Relaxed structures from a DFT study of an adlayer of atomic H on Al-terminated NiAl(100)

They can include metastable forms and reference structures, such as a clean host or a free molecule. Learned potentials proposed many of the starting structures, and made any amorphous part.

A slab (Al48H12Ni36), relaxed in rev-vdW-DF2 with the first 48 atoms held:
96
Lattice="10.3862 0 0 -3.9947 9.5872 0 0 0 22.5" pbc="T T F"
Al 1.997 0.4 6
Al 5.992 1.198 6
Al -0.399 1.997 6
Al 3.595 2.796 6
Al 7.59 3.595 6
Al 1.198 4.394 6
Al 5.193 5.193 6
Al -1.198 5.992 6
Al 2.796 6.791 6
Al 6.791 7.59 6
Al 0.399 8.389 6
Al 4.394 9.188 6
Ni 0 0 7.44
Ni 3.995 0.799 7.44
Ni 7.989 1.598 7.44
Ni 1.598 2.397 7.44
Ni 5.593 3.196 7.44
Ni -0.799 3.995 7.44
Ni 3.196 4.794 7.44
Ni 7.19 5.593 7.44
Ni 0.799 6.392 7.44
Ni 4.794 7.19 7.44
Ni -1.598 7.989 7.44
Ni 2.397 8.788 7.44
Al 1.997 0.4 8.881
Al 5.992 1.198 8.881
Al -0.399 1.997 8.881
Al 3.595 2.796 8.881
Al 7.59 3.595 8.881
Al 1.198 4.394 8.881
Al 5.193 5.193 8.881
Al -1.198 5.992 8.881
Al 2.796 6.791 8.881
Al 6.791 7.59 8.881
Al 0.399 8.389 8.881
Al 4.394 9.188 8.881
Ni 0 0 10.321
Ni 3.995 0.799 10.321
Ni 7.989 1.598 10.321
Ni 1.598 2.397 10.321
Ni 5.593 3.196 10.321
Ni -0.799 3.995 10.321
Ni 3.196 4.794 10.321
Ni 7.19 5.593 10.321
Ni 0.799 6.392 10.321
Ni 4.794 7.19 10.321
Ni -1.598 7.989 10.321
Ni 2.397 8.788 10.321
Al 1.997 0.4 11.745
Al 5.992 1.198 11.745
Al -0.399 1.997 11.745
Al 3.595 2.796 11.745
Al 7.59 3.595 11.745
Al 1.198 4.394 11.745
Al 5.193 5.193 11.745
Al -1.198 5.992 11.745
Al 2.796 6.791 11.745
Al 6.791 7.59 11.745
Al 0.4 8.389 11.745
Al 4.394 9.188 11.745
Ni 0 0 13.151
Ni 3.995 0.799 13.151
Ni 7.99 1.598 13.151
Ni 1.598 2.397 13.15
Ni 5.592 3.196 13.151
Ni -0.799 3.995 13.151
Ni 3.196 4.794 13.151
Ni 7.191 5.593 13.151
Ni 0.799 6.392 13.151
Ni 4.794 7.19 13.151
Ni -1.597 7.989 13.151
Ni 2.397 8.788 13.151
Al 1.997 0.4 14.631
Al 5.992 1.198 14.631
Al -0.399 1.997 14.63
Al 3.596 2.797 14.631
Al 7.59 3.595 14.631
Al 1.198 4.394 14.631
Al 5.193 5.193 14.63
Al -1.199 5.992 14.63
Al 2.796 6.791 14.631
Al 6.79 7.59 14.631
Al 0.399 8.388 14.63
Al 4.394 9.188 14.63
H 1.998 0.4 16.218
H 5.993 1.199 16.218
H -0.399 1.999 16.217
H 3.598 2.795 16.217
H 7.592 3.596 16.218
H 1.199 4.395 16.218
H 5.192 5.194 16.217
H -1.196 5.992 16.218
H 2.797 6.792 16.218
H 6.791 7.59 16.218
H 0.398 8.391 16.218
H 4.397 9.188 16.217

A slab (Al48H12Ni36), relaxed in rev-vdW-DF2 with the first 48 atoms held:
96
Lattice="10.3862 0 0 -3.9947 9.5872 0 0 0 22.5" pbc="T T F"
Al 1.997 0.4 6
Al 5.992 1.198 6
Al -0.399 1.997 6
Al 3.595 2.796 6
Al 7.59 3.595 6
Al 1.198 4.394 6
Al 5.193 5.193 6
Al -1.198 5.992 6
Al 2.796 6.791 6
Al 6.791 7.59 6
Al 0.399 8.389 6
Al 4.394 9.188 6
Ni 0 0 7.44
Ni 3.995 0.799 7.44
Ni 7.989 1.598 7.44
Ni 1.598 2.397 7.44
Ni 5.593 3.196 7.44
Ni -0.799 3.995 7.44
Ni 3.196 4.794 7.44
Ni 7.19 5.593 7.44
Ni 0.799 6.392 7.44
Ni 4.794 7.19 7.44
Ni -1.598 7.989 7.44
Ni 2.397 8.788 7.44
Al 1.997 0.4 8.881
Al 5.992 1.198 8.881
Al -0.399 1.997 8.881
Al 3.595 2.796 8.881
Al 7.59 3.595 8.881
Al 1.198 4.394 8.881
Al 5.193 5.193 8.881
Al -1.198 5.992 8.881
Al 2.796 6.791 8.881
Al 6.791 7.59 8.881
Al 0.399 8.389 8.881
Al 4.394 9.188 8.881
Ni 0 0 10.321
Ni 3.995 0.799 10.321
Ni 7.989 1.598 10.321
Ni 1.598 2.397 10.321
Ni 5.593 3.196 10.321
Ni -0.799 3.995 10.321
Ni 3.196 4.794 10.321
Ni 7.19 5.593 10.321
Ni 0.799 6.392 10.321
Ni 4.794 7.19 10.321
Ni -1.598 7.989 10.321
Ni 2.397 8.788 10.321
Al 1.989 0.402 11.714
Al -0.391 1.992 11.717
Al 3.629 2.812 11.726
Al 1.195 4.436 11.745
Al 5.197 5.187 11.746
Al 6.798 7.556 11.726
Al 4.36 9.175 11.729
Al 5.991 1.198 11.753
Al 7.599 3.592 11.753
Al -1.193 5.993 11.771
Al 2.783 6.795 11.766
Al 0.392 8.389 11.768
Ni 1.648 2.456 13.035
Ni 6.347 9.518 13.038
Ni 3.959 0.823 13.162
Ni 8.013 1.586 13.163
Ni 5.614 3.195 13.187
Ni -0.783 3.961 13.179
Ni 3.218 4.803 13.181
Ni 7.189 5.576 13.18
Ni 4.799 7.172 13.167
Ni -1.63 8.018 13.182
Ni 2.379 8.803 13.19
Ni 0.781 6.415 13.289
Al 1.883 0.477 14.512
Al -0.32 1.922 14.51
Al 6.004 1.204 14.629
Al 3.612 2.794 14.622
Al 1.225 4.326 14.619
Al -1.275 5.974 14.649
Al 6.769 7.607 14.624
Al 4.396 9.198 14.611
Al 7.631 3.548 14.657
Al 5.22 5.173 14.652
Al 2.862 6.814 14.654
Al 0.342 8.494 14.669
H 0.775 6.389 14.836
H 0.782 1.216 15.747
H 5.968 1.203 16.22
H 3.393 2.622 16.195
H 7.703 3.519 16.248
H 1.112 4.21 16.204
H 5.199 5.201 16.243
H -1.226 5.994 16.235
H 2.793 6.803 16.241
H 6.881 7.802 16.204
H 4.581 9.351 16.191
H 0.268 8.465 16.257

A slab (Al48H12Ni36), relaxed in rev-vdW-DF2 with the first 48 atoms held:
96
Lattice="10.3862 0 0 -3.9947 9.5872 0 0 0 22.5" pbc="T T F"
Al 1.997 0.4 6
Al 5.992 1.198 6
Al -0.399 1.997 6
Al 3.595 2.796 6
Al 7.59 3.595 6
Al 1.198 4.394 6
Al 5.193 5.193 6
Al -1.198 5.992 6
Al 2.796 6.791 6
Al 6.791 7.59 6
Al 0.399 8.389 6
Al 4.394 9.188 6
Ni 0 0 7.44
Ni 3.995 0.799 7.44
Ni 7.989 1.598 7.44
Ni 1.598 2.397 7.44
Ni 5.593 3.196 7.44
Ni -0.799 3.995 7.44
Ni 3.196 4.794 7.44
Ni 7.19 5.593 7.44
Ni 0.799 6.392 7.44
Ni 4.794 7.19 7.44
Ni -1.598 7.989 7.44
Ni 2.397 8.788 7.44
Al 1.997 0.4 8.881
Al 5.992 1.198 8.881
Al -0.399 1.997 8.881
Al 3.595 2.796 8.881
Al 7.59 3.595 8.881
Al 1.198 4.394 8.881
Al 5.193 5.193 8.881
Al -1.198 5.992 8.881
Al 2.796 6.791 8.881
Al 6.791 7.59 8.881
Al 0.399 8.389 8.881
Al 4.394 9.188 8.881
Ni 0 0 10.321
Ni 3.995 0.799 10.321
Ni 7.989 1.598 10.321
Ni 1.598 2.397 10.321
Ni 5.593 3.196 10.321
Ni -0.799 3.995 10.321
Ni 3.196 4.794 10.321
Ni 7.19 5.593 10.321
Ni 0.799 6.392 10.321
Ni 4.794 7.19 10.321
Ni -1.598 7.989 10.321
Ni 2.397 8.788 10.321
Al 2.005 0.353 11.74
Al -0.418 1.989 11.708
Al 3.609 2.799 11.712
Al 7.568 3.596 11.735
Al 1.202 4.392 11.72
Al 5.211 5.208 11.738
Al 2.782 6.814 11.743
Al 5.991 1.198 11.756
Al -1.195 6.021 11.757
Al 6.797 7.593 11.772
Al 0.404 8.365 11.785
Al 4.393 9.196 11.752
Ni 1.597 2.357 12.992
Ni -0.823 4.011 13.053
Ni 3.215 4.838 13.068
Ni 10.37 0.01 13.195
Ni 3.994 0.799 13.173
Ni 7.992 1.619 13.189
Ni 5.573 3.208 13.178
Ni 7.2 5.587 13.185
Ni 0.83 6.289 13.241
Ni 4.773 7.215 13.183
Ni 2.415 8.803 13.197
Ni -1.589 7.981 13.309
Al -0.372 2.06 14.52
Al 3.549 2.826 14.511
Al 1.98 0.483 14.605
Al 7.58 3.596 14.619
Al 1.263 4.185 14.62
Al 5.194 5.179 14.616
Al 5.958 1.235 14.654
Al -1.159 5.891 14.651
Al 2.81 6.752 14.651
Al 6.721 7.564 14.656
Al 0.481 8.389 14.654
Al 4.385 9.23 14.674
H -1.582 7.987 14.859
H 0.283 3.058 15.774
H 2.584 3.487 15.778
H 1.934 0.688 16.191
H 5.897 1.288 16.246
H 7.783 3.509 16.2
H 5.084 5.059 16.204
H -1.07 5.839 16.24
H 2.747 6.623 16.24
H 6.782 7.596 16.244
H 0.411 8.411 16.241
H 4.424 9.265 16.267

A slab (Al48H14Ni36), relaxed in rev-vdW-DF2 with the first 48 atoms held:
98
Lattice="10.3862 0 0 -3.9947 9.5872 0 0 0 22.5" pbc="T T F"
Al 1.997 0.4 6
Al 5.992 1.198 6
Al -0.399 1.997 6
Al 3.595 2.796 6
Al 7.59 3.595 6
Al 1.198 4.394 6
Al 5.193 5.193 6
Al -1.198 5.992 6
Al 2.796 6.791 6
Al 6.791 7.59 6
Al 0.399 8.389 6
Al 4.394 9.188 6
Ni 0 0 7.44
Ni 3.995 0.799 7.44
Ni 7.989 1.598 7.44
Ni 1.598 2.397 7.44
Ni 5.593 3.196 7.44
Ni -0.799 3.995 7.44
Ni 3.196 4.794 7.44
Ni 7.19 5.593 7.44
Ni 0.799 6.392 7.44
Ni 4.794 7.19 7.44
Ni -1.598 7.989 7.44
Ni 2.397 8.788 7.44
Al 1.997 0.4 8.881
Al 5.992 1.198 8.881
Al -0.399 1.997 8.881
Al 3.595 2.796 8.881
Al 7.59 3.595 8.881
Al 1.198 4.394 8.881
Al 5.193 5.193 8.881
Al -1.198 5.992 8.881
Al 2.796 6.791 8.881
Al 6.791 7.59 8.881
Al 0.399 8.389 8.881
Al 4.394 9.188 8.881
Ni 0 0 10.321
Ni 3.995 0.799 10.321
Ni 7.989 1.598 10.321
Ni 1.598 2.397 10.321
Ni 5.593 3.196 10.321
Ni -0.799 3.995 10.321
Ni 3.196 4.794 10.321
Ni 7.19 5.593 10.321
Ni 0.799 6.392 10.321
Ni 4.794 7.19 10.321
Ni -1.598 7.989 10.321
Ni 2.397 8.788 10.321
Al 5.996 1.198 11.731
Al -0.397 1.989 11.744
Al 3.596 2.797 11.733
Al 7.592 3.592 11.731
Al 1.197 4.398 11.731
Al 5.193 5.192 11.733
Al -1.2 6 11.744
Al 2.792 6.791 11.731
Al 0.391 8.387 11.744
Al 4.402 9.189 11.744
Al 1.996 0.398 11.758
Al 6.792 7.592 11.758
Ni 4.013 0.809 13.137
Ni 7.985 1.601 13.146
Ni 1.6 2.418 13.137
Ni 5.599 3.192 13.14
Ni -0.799 3.995 13.127
Ni 3.19 4.798 13.14
Ni 7.189 5.573 13.137
Ni 0.803 6.389 13.146
Ni 4.775 7.181 13.137
Ni 2.397 8.788 13.127
Ni 10.377 0.007 13.221
Ni -1.588 7.983 13.221
Al 2.062 0.498 14.637
Al 5.978 1.225 14.615
Al -0.43 2.077 14.625
Al 3.612 2.821 14.606
Al 7.56 3.599 14.615
Al 1.228 4.392 14.615
Al 5.177 5.169 14.605
Al -1.167 5.914 14.625
Al 2.81 6.765 14.615
Al 6.726 7.493 14.637
Al 0.484 8.391 14.625
Al 4.309 9.186 14.625
H -1.661 8.032 14.766
H -3.932 9.546 14.765
H 2.001 0.408 16.215
H 6.024 1.149 16.2
H -0.361 1.965 16.203
H 3.589 2.792 16.194
H 7.654 3.592 16.2
H 1.135 4.409 16.2
H 5.198 5.205 16.194
H -1.235 6.033 16.203
H 2.764 6.851 16.2
H 6.784 7.587 16.215
H 0.351 8.413 16.203
H 4.441 9.174 16.203

A slab (Al48H14Ni36), relaxed in rev-vdW-DF2 with the first 48 atoms held:
98
Lattice="10.3862 0 0 -3.9947 9.5872 0 0 0 22.5" pbc="T T F"
Al 1.997 0.4 6
Al 5.992 1.198 6
Al -0.399 1.997 6
Al 3.595 2.796 6
Al 7.59 3.595 6
Al 1.198 4.394 6
Al 5.193 5.193 6
Al -1.198 5.992 6
Al 2.796 6.791 6
Al 6.791 7.59 6
Al 0.399 8.389 6
Al 4.394 9.188 6
Ni 0 0 7.44
Ni 3.995 0.799 7.44
Ni 7.989 1.598 7.44
Ni 1.598 2.397 7.44
Ni 5.593 3.196 7.44
Ni -0.799 3.995 7.44
Ni 3.196 4.794 7.44
Ni 7.19 5.593 7.44
Ni 0.799 6.392 7.44
Ni 4.794 7.19 7.44
Ni -1.598 7.989 7.44
Ni 2.397 8.788 7.44
Al 1.997 0.4 8.881
Al 5.992 1.198 8.881
Al -0.399 1.997 8.881
Al 3.595 2.796 8.881
Al 7.59 3.595 8.881
Al 1.198 4.394 8.881
Al 5.193 5.193 8.881
Al -1.198 5.992 8.881
Al 2.796 6.791 8.881
Al 6.791 7.59 8.881
Al 0.399 8.389 8.881
Al 4.394 9.188 8.881
Ni 0 0 10.321
Ni 3.995 0.799 10.321
Ni 7.989 1.598 10.321
Ni 1.598 2.397 10.321
Ni 5.593 3.196 10.321
Ni -0.799 3.995 10.321
Ni 3.196 4.794 10.321
Ni 7.19 5.593 10.321
Ni 0.799 6.392 10.321
Ni 4.794 7.19 10.321
Ni -1.598 7.989 10.321
Ni 2.397 8.788 10.321
Al 5.996 1.198 11.732
Al -0.398 1.989 11.745
Al 3.596 2.797 11.734
Al 7.591 3.591 11.732
Al 1.197 4.398 11.732
Al 5.192 5.192 11.734
Al -1.2 6 11.745
Al 2.792 6.791 11.732
Al 0.392 8.387 11.745
Al 4.402 9.189 11.745
Al 1.996 0.398 11.759
Al 6.792 7.591 11.759
Ni 4.012 0.808 13.137
Ni 7.985 1.601 13.147
Ni 1.6 2.417 13.137
Ni 5.599 3.192 13.141
Ni -0.799 3.994 13.128
Ni 3.189 4.797 13.141
Ni 7.188 5.572 13.139
Ni 0.803 6.388 13.147
Ni 4.776 7.18 13.139
Ni 2.397 8.788 13.128
Ni 10.374 0.006 13.222
Ni -1.588 7.981 13.222
Al 2.062 0.496 14.641
Al 5.976 1.225 14.615
Al -0.431 2.075 14.626
Al 3.612 2.821 14.606
Al 7.559 3.598 14.615
Al 1.229 4.39 14.615
Al 5.176 5.167 14.606
Al -1.166 5.913 14.627
Al 2.811 6.764 14.615
Al 6.725 7.491 14.643
Al 0.484 8.39 14.626
Al 4.308 9.187 14.627
H -1.664 8.034 14.765
H -3.929 9.543 14.765
H 2.003 0.409 16.219
H 6.027 1.139 16.201
H -0.361 1.956 16.204
H 3.59 2.787 16.195
H 7.657 3.583 16.201
H 1.131 4.403 16.201
H 5.197 5.201 16.195
H -1.237 6.033 16.205
H 2.759 6.848 16.201
H 6.785 7.58 16.221
H 0.346 8.41 16.204
H 4.447 9.166 16.205

A slab (Al48H14Ni36), relaxed in rev-vdW-DF2 with the first 48 atoms held:
98
Lattice="10.3862 0 0 -3.9947 9.5872 0 0 0 22.5" pbc="T T F"
Al 1.997 0.4 6
Al 5.992 1.198 6
Al -0.399 1.997 6
Al 3.595 2.796 6
Al 7.59 3.595 6
Al 1.198 4.394 6
Al 5.193 5.193 6
Al -1.198 5.992 6
Al 2.796 6.791 6
Al 6.791 7.59 6
Al 0.399 8.389 6
Al 4.394 9.188 6
Ni 0 0 7.44
Ni 3.995 0.799 7.44
Ni 7.989 1.598 7.44
Ni 1.598 2.397 7.44
Ni 5.593 3.196 7.44
Ni -0.799 3.995 7.44
Ni 3.196 4.794 7.44
Ni 7.19 5.593 7.44
Ni 0.799 6.392 7.44
Ni 4.794 7.19 7.44
Ni -1.598 7.989 7.44
Ni 2.397 8.788 7.44
Al 1.997 0.4 8.881
Al 5.992 1.198 8.881
Al -0.399 1.997 8.881
Al 3.595 2.796 8.881
Al 7.59 3.595 8.881
Al 1.198 4.394 8.881
Al 5.193 5.193 8.881
Al -1.198 5.992 8.881
Al 2.796 6.791 8.881
Al 6.791 7.59 8.881
Al 0.399 8.389 8.881
Al 4.394 9.188 8.881
Ni 0 0 10.321
Ni 3.995 0.799 10.321
Ni 7.989 1.598 10.321
Ni 1.598 2.397 10.321
Ni 5.593 3.196 10.321
Ni -0.799 3.995 10.321
Ni 3.196 4.794 10.321
Ni 7.19 5.593 10.321
Ni 0.799 6.392 10.321
Ni 4.794 7.19 10.321
Ni -1.598 7.989 10.321
Ni 2.397 8.788 10.321
Al 1.994 0.395 11.745
Al 5.994 1.2 11.731
Al -0.398 1.994 11.747
Al 3.595 2.799 11.731
Al 7.59 3.593 11.731
Al 1.197 4.397 11.747
Al 5.191 5.192 11.731
Al -1.195 5.996 11.745
Al 2.792 6.791 11.747
Al 6.793 7.595 11.745
Al 0.397 8.384 11.745
Al 4.398 9.187 11.747
Ni 4 0.807 13.131
Ni 7.979 1.605 13.143
Ni 1.612 2.396 13.137
Ni 5.593 3.196 13.143
Ni -0.814 3.995 13.137
Ni 3.206 4.787 13.143
Ni 7.185 5.584 13.131
Ni 4.8 7.177 13.137
Ni -1.598 7.989 13.148
Ni 2.391 8.802 13.137
Ni 0.796 6.394 13.223
Ni -3.992 9.585 13.223
Al 2.052 0.424 14.626
Al 5.99 1.22 14.614
Al -0.431 2.064 14.62
Al 3.615 2.803 14.613
Al 7.57 3.588 14.614
Al 1.23 4.327 14.62
Al 5.195 5.171 14.614
Al -1.253 5.966 14.626
Al 2.87 6.787 14.62
Al 6.789 7.53 14.626
Al 0.401 8.448 14.626
Al 4.32 9.191 14.62
H 0.002 -0.001 14.77
H 0.797 6.394 14.77
H 2.003 0.386 16.209
H 5.989 1.176 16.201
H -0.375 1.98 16.202
H 3.576 2.781 16.201
H 7.608 3.607 16.201
H 1.173 4.408 16.202
H 5.196 5.213 16.202
H -1.204 6 16.209
H 2.772 6.806 16.202
H 6.803 7.587 16.209
H 0.387 8.39 16.209
H 4.418 9.168 16.202

A slab (Al48H14Ni36), relaxed in rev-vdW-DF2 with the first 48 atoms held:
98
Lattice="10.3862 0 0 -3.9947 9.5872 0 0 0 22.5" pbc="T T F"
Al 1.997 0.4 6
Al 5.992 1.198 6
Al -0.399 1.997 6
Al 3.595 2.796 6
Al 7.59 3.595 6
Al 1.198 4.394 6
Al 5.193 5.193 6
Al -1.198 5.992 6
Al 2.796 6.791 6
Al 6.791 7.59 6
Al 0.399 8.389 6
Al 4.394 9.188 6
Ni 0 0 7.44
Ni 3.995 0.799 7.44
Ni 7.989 1.598 7.44
Ni 1.598 2.397 7.44
Ni 5.593 3.196 7.44
Ni -0.799 3.995 7.44
Ni 3.196 4.794 7.44
Ni 7.19 5.593 7.44
Ni 0.799 6.392 7.44
Ni 4.794 7.19 7.44
Ni -1.598 7.989 7.44
Ni 2.397 8.788 7.44
Al 1.997 0.4 8.881
Al 5.992 1.198 8.881
Al -0.399 1.997 8.881
Al 3.595 2.796 8.881
Al 7.59 3.595 8.881
Al 1.198 4.394 8.881
Al 5.193 5.193 8.881
Al -1.198 5.992 8.881
Al 2.796 6.791 8.881
Al 6.791 7.59 8.881
Al 0.399 8.389 8.881
Al 4.394 9.188 8.881
Ni 0 0 10.321
Ni 3.995 0.799 10.321
Ni 7.989 1.598 10.321
Ni 1.598 2.397 10.321
Ni 5.593 3.196 10.321
Ni -0.799 3.995 10.321
Ni 3.196 4.794 10.321
Ni 7.19 5.593 10.321
Ni 0.799 6.392 10.321
Ni 4.794 7.19 10.321
Ni -1.598 7.989 10.321
Ni 2.397 8.788 10.321
Al 6 1.181 11.699
Al -0.38 1.998 11.742
Al 3.558 2.794 11.711
Al 7.584 3.59 11.708
Al 5.187 5.206 11.699
Al 6.804 7.613 11.749
Al 4.412 9.17 11.738
Al 1.996 0.393 11.765
Al 1.173 4.406 11.768
Al -1.17 6.004 11.758
Al 2.787 6.793 11.759
Al 0.402 8.381 11.768
Ni 5.549 3.182 12.988
Ni 8.024 1.579 13.07
Ni 7.213 5.607 13.054
Ni 4.01 0.815 13.161
Ni 1.598 2.408 13.175
Ni -0.896 3.969 13.204
Ni 3.189 4.791 13.17
Ni 4.809 7.164 13.17
Ni 2.419 8.811 13.178
Ni 0.001 0.011 13.277
Ni 0.818 6.398 13.308
Ni -1.573 8.005 13.279
Al 6.018 1.285 14.504
Al 5.238 5.115 14.498
Al -0.481 2.077 14.641
Al 3.642 2.819 14.586
Al 7.367 3.547 14.61
Al 1.222 4.317 14.638
Al -1.27 5.874 14.645
Al 6.735 7.504 14.621
Al 4.323 9.199 14.618
Al 2.045 0.513 14.658
Al 2.91 6.758 14.658
Al 0.498 8.495 14.674
H -1.6 7.991 14.828
H -3.95 9.542 14.827
H 0.733 6.416 14.854
H 6.675 2.218 15.789
H 6.23 4.519 15.779
H 2.041 0.44 16.242
H -0.543 2.015 16.231
H 3.901 2.863 16.168
H 1.183 4.371 16.226
H -1.364 5.895 16.232
H 2.864 6.77 16.248
H 6.729 7.427 16.209
H 4.324 9.269 16.208
H 0.449 8.495 16.262

A slab (Al48H16Ni36), relaxed in rev-vdW-DF2 with the first 48 atoms held:
100
Lattice="10.3862 0 0 -3.9947 9.5872 0 0 0 22.5" pbc="T T F"
Al 1.997 0.4 6
Al 5.992 1.198 6
Al -0.399 1.997 6
Al 3.595 2.796 6
Al 7.59 3.595 6
Al 1.198 4.394 6
Al 5.193 5.193 6
Al -1.198 5.992 6
Al 2.796 6.791 6
Al 6.791 7.59 6
Al 0.399 8.389 6
Al 4.394 9.188 6
Ni 0 0 7.44
Ni 3.995 0.799 7.44
Ni 7.989 1.598 7.44
Ni 1.598 2.397 7.44
Ni 5.593 3.196 7.44
Ni -0.799 3.995 7.44
Ni 3.196 4.794 7.44
Ni 7.19 5.593 7.44
Ni 0.799 6.392 7.44
Ni 4.794 7.19 7.44
Ni -1.598 7.989 7.44
Ni 2.397 8.788 7.44
Al 1.997 0.4 8.881
Al 5.992 1.198 8.881
Al -0.399 1.997 8.881
Al 3.595 2.796 8.881
Al 7.59 3.595 8.881
Al 1.198 4.394 8.881
Al 5.193 5.193 8.881
Al -1.198 5.992 8.881
Al 2.796 6.791 8.881
Al 6.791 7.59 8.881
Al 0.399 8.389 8.881
Al 4.394 9.188 8.881
Ni 0 0 10.321
Ni 3.995 0.799 10.321
Ni 7.989 1.598 10.321
Ni 1.598 2.397 10.321
Ni 5.593 3.196 10.321
Ni -0.799 3.995 10.321
Ni 3.196 4.794 10.321
Ni 7.19 5.593 10.321
Ni 0.799 6.392 10.321
Ni 4.794 7.19 10.321
Ni -1.598 7.989 10.321
Ni 2.397 8.788 10.321
Al 1.997 0.4 11.71
Al 5.995 1.196 11.746
Al -0.403 2 11.746
Al 3.595 2.796 11.71
Al 7.593 3.593 11.746
Al 1.195 4.396 11.746
Al 5.193 5.193 11.71
Al -1.195 5.99 11.746
Al 2.793 6.793 11.746
Al 6.791 7.59 11.71
Al 0.403 8.386 11.746
Al 4.391 9.19 11.746
Ni 3.964 0.819 13.125
Ni 1.628 2.377 13.125
Ni 5.562 3.216 13.124
Ni 3.226 4.774 13.125
Ni 7.16 5.613 13.124
Ni 4.824 7.17 13.125
Ni -1.628 8.009 13.125
Ni -3.965 9.567 13.124
Ni 7.989 1.598 13.219
Ni -0.799 3.995 13.219
Ni 0.799 6.392 13.219
Ni 2.397 8.788 13.219
Al 1.998 0.399 14.608
Al 5.904 1.257 14.606
Al -0.311 1.938 14.606
Al 3.595 2.796 14.608
Al 7.502 3.654 14.605
Al 1.287 4.335 14.605
Al 5.193 5.193 14.608
Al -1.287 6.051 14.605
Al 2.885 6.732 14.606
Al 6.791 7.59 14.608
Al 0.311 8.448 14.605
Al 4.483 9.129 14.606
H 7.989 1.598 14.765
H -0.799 3.995 14.765
H 0.799 6.391 14.766
H 2.397 8.788 14.766
H 1.998 0.4 16.194
H 5.982 1.204 16.186
H -0.391 1.99 16.186
H 3.596 2.796 16.195
H 7.58 3.602 16.186
H 1.208 4.387 16.186
H 5.192 5.191 16.195
H -1.208 5.998 16.186
H 2.806 6.784 16.186
H 6.791 7.589 16.196
H 0.389 8.394 16.186
H 4.403 9.181 16.186

A slab (Al48H16Ni36), relaxed in rev-vdW-DF2 with the first 48 atoms held:
100
Lattice="10.3862 0 0 -3.9947 9.5872 0 0 0 22.5" pbc="T T F"
Al 1.997 0.4 6
Al 5.992 1.198 6
Al -0.399 1.997 6
Al 3.595 2.796 6
Al 7.59 3.595 6
Al 1.198 4.394 6
Al 5.193 5.193 6
Al -1.198 5.992 6
Al 2.796 6.791 6
Al 6.791 7.59 6
Al 0.399 8.389 6
Al 4.394 9.188 6
Ni 0 0 7.44
Ni 3.995 0.799 7.44
Ni 7.989 1.598 7.44
Ni 1.598 2.397 7.44
Ni 5.593 3.196 7.44
Ni -0.799 3.995 7.44
Ni 3.196 4.794 7.44
Ni 7.19 5.593 7.44
Ni 0.799 6.392 7.44
Ni 4.794 7.19 7.44
Ni -1.598 7.989 7.44
Ni 2.397 8.788 7.44
Al 1.997 0.4 8.881
Al 5.992 1.198 8.881
Al -0.399 1.997 8.881
Al 3.595 2.796 8.881
Al 7.59 3.595 8.881
Al 1.198 4.394 8.881
Al 5.193 5.193 8.881
Al -1.198 5.992 8.881
Al 2.796 6.791 8.881
Al 6.791 7.59 8.881
Al 0.399 8.389 8.881
Al 4.394 9.188 8.881
Ni 0 0 10.321
Ni 3.995 0.799 10.321
Ni 7.989 1.598 10.321
Ni 1.598 2.397 10.321
Ni 5.593 3.196 10.321
Ni -0.799 3.995 10.321
Ni 3.196 4.794 10.321
Ni 7.19 5.593 10.321
Ni 0.799 6.392 10.321
Ni 4.794 7.19 10.321
Ni -1.598 7.989 10.321
Ni 2.397 8.788 10.321
Al 2 0.395 11.74
Al 5.997 1.192 11.733
Al -0.398 1.989 11.735
Al 3.595 2.797 11.717
Al 7.592 3.588 11.721
Al 1.197 4.405 11.733
Al 5.19 5.195 11.716
Al -1.197 6 11.744
Al 2.789 6.793 11.745
Al 6.792 7.591 11.741
Al 4.399 9.187 11.745
Al 0.394 8.39 11.753
Ni 3.998 0.824 13.13
Ni 7.99 1.601 13.141
Ni 1.606 2.406 13.119
Ni 5.587 3.204 13.122
Ni -0.802 3.993 13.12
Ni 3.205 4.786 13.13
Ni 7.178 5.573 13.122
Ni 4.796 7.172 13.125
Ni 0.796 6.391 13.216
Ni -1.616 7.99 13.207
Ni 2.399 8.791 13.201
Ni -3.976 9.586 13.211
Al 2.038 0.531 14.634
Al 5.979 1.292 14.608
Al -0.444 2.079 14.605
Al 3.613 2.826 14.593
Al 7.573 3.582 14.586
Al 1.23 4.321 14.598
Al 5.216 5.139 14.594
Al -1.247 5.879 14.623
Al 2.912 6.704 14.638
Al 6.715 7.487 14.631
Al 0.376 8.478 14.628
Al 4.39 9.219 14.602
H 0.777 6.484 14.759
H -1.644 7.977 14.756
H 2.38 8.725 14.752
H -3.903 9.548 14.759
H 2.035 0.357 16.206
H 6 1.138 16.186
H -0.316 1.956 16.181
H 3.574 2.776 16.181
H 7.606 3.601 16.177
H 1.158 4.448 16.177
H 5.161 5.241 16.179
H -1.216 6.025 16.198
H 2.761 6.806 16.209
H 6.81 7.579 16.207
H 0.372 8.421 16.207
H 4.421 9.127 16.181
